Relaxed structures from a DFT study of Hf on Al's site in In3AlAs4 (P-43m)

They can include metastable forms and reference structures, such as a clean host or a free molecule. Learned potentials proposed many of the starting structures, and made any amorphous part.

A periodic cell (Al5As24HfIn18, charge -3), relaxed in DD-RSH-CAM:
48
Lattice="-5.9727 -5.9727 5.9727 -5.9727 5.9727 5.9727 -5.9727 0 -11.9455" pbc="T T T"
Hf -6.242 -0.04 -11.665
As -10.266 -1.16 -7.634
As -7.411 1.445 -7.331
In -9.048 -2.876 -6.067
Al -5.996 0.022 -5.956
In -9.021 3.025 -6.019
As -10.486 1.337 -4.591
As -10.454 -4.471 -4.493
As -7.383 -1.459 -4.548
As -4.583 1.449 -4.515
In -14.894 -0.082 -3.018
In -8.936 -0.02 -3
In -2.998 0.035 -2.966
In -11.916 -2.98 -2.914
In -5.964 -2.971 -2.94
In -11.877 2.752 -2.885
In -5.985 3.012 -2.939
As -10.53 -1.353 -1.372
As -4.525 -1.438 -1.376
As -7.426 1.436 -1.417
As -10.568 4.552 -1.449
As -13.436 1.358 -1.334
In -9.006 -2.967 0.014
Al -5.997 0.016 0.001
In -9.012 2.995 -0.012
Al -11.992 -0.008 0.076
As -7.387 -1.457 1.412
As -4.635 1.463 1.396
As -13.418 -1.455 1.474
As -10.55 1.443 1.453
As -7.464 4.522 1.457
In -2.301 0.529 2.266
In -8.936 -0.001 2.935
In -14.923 0.031 3.01
In -5.93 3.033 3.031
In -5.857 -2.855 3.068
As -7.419 -4.449 4.481
As -10.565 -1.324 4.539
As -7.351 1.34 4.506
As -13.394 1.459 4.597
In -9.038 -2.965 5.912
Al -5.891 -0.138 5.886
In -9.056 2.739 5.9
Al -12.016 -0.001 6.028
As -7.37 -1.48 7.363
As -10.605 1.36 7.478
As -7.5 4.027 7.498
As -10.578 -1.298 10.578

A periodic cell (Al5As24HfIn18, charge -2, net moment 1 μB), relaxed in DD-RSH-CAM:
48
Lattice="-5.9727 -5.9727 5.9727 -5.9727 5.9727 5.9727 -5.9727 0 -11.9455" pbc="T T T"
As -10.266 -1.171 -7.638
As -7.406 1.443 -7.318
In -9.051 -2.873 -6.064
Al -5.983 0.009 -5.951
In -9.026 2.983 -5.985
As -7.384 -1.461 -4.558
As -10.509 1.333 -4.568
As -10.455 -4.443 -4.472
As -4.573 1.447 -4.522
In -14.888 -0.065 -3.018
In -8.927 -0.022 -3.006
In -3.004 0.028 -2.979
In -11.929 -2.965 -2.897
In -5.971 -2.964 -2.947
In -11.901 2.771 -2.878
As -4.528 -1.432 -1.381
As -10.514 -1.347 -1.378
As -7.426 1.441 -1.427
As -10.551 4.545 -1.447
As -13.443 1.366 -1.327
In -8.998 -2.966 0.01
Al -6.006 0.014 0
In -9.004 2.994 0
Al -11.982 -0.003 0.074
Hf -0.251 -0.017 0.246
As -7.381 -1.464 1.411
As -4.641 1.457 1.412
As -13.414 -1.456 1.458
As -10.538 1.44 1.461
As -7.451 4.524 1.455
In -2.288 0.568 2.268
In -8.932 -0.017 2.939
In -11.959 -2.959 3.022
In -14.921 0.024 3.002
In -5.967 3.002 3.038
In -5.859 -2.86 3.069
As -7.445 -4.434 4.465
As -10.561 -1.339 4.53
As -7.379 1.346 4.527
As -13.395 1.453 4.58
In -9.044 -2.967 5.933
Al -5.892 -0.136 5.884
In -9.071 2.759 5.932
Al -12.013 -0.005 6.012
As -7.37 -1.475 7.362
As -10.613 1.354 7.484
As -7.486 4.065 7.482
As -10.542 -1.365 10.542
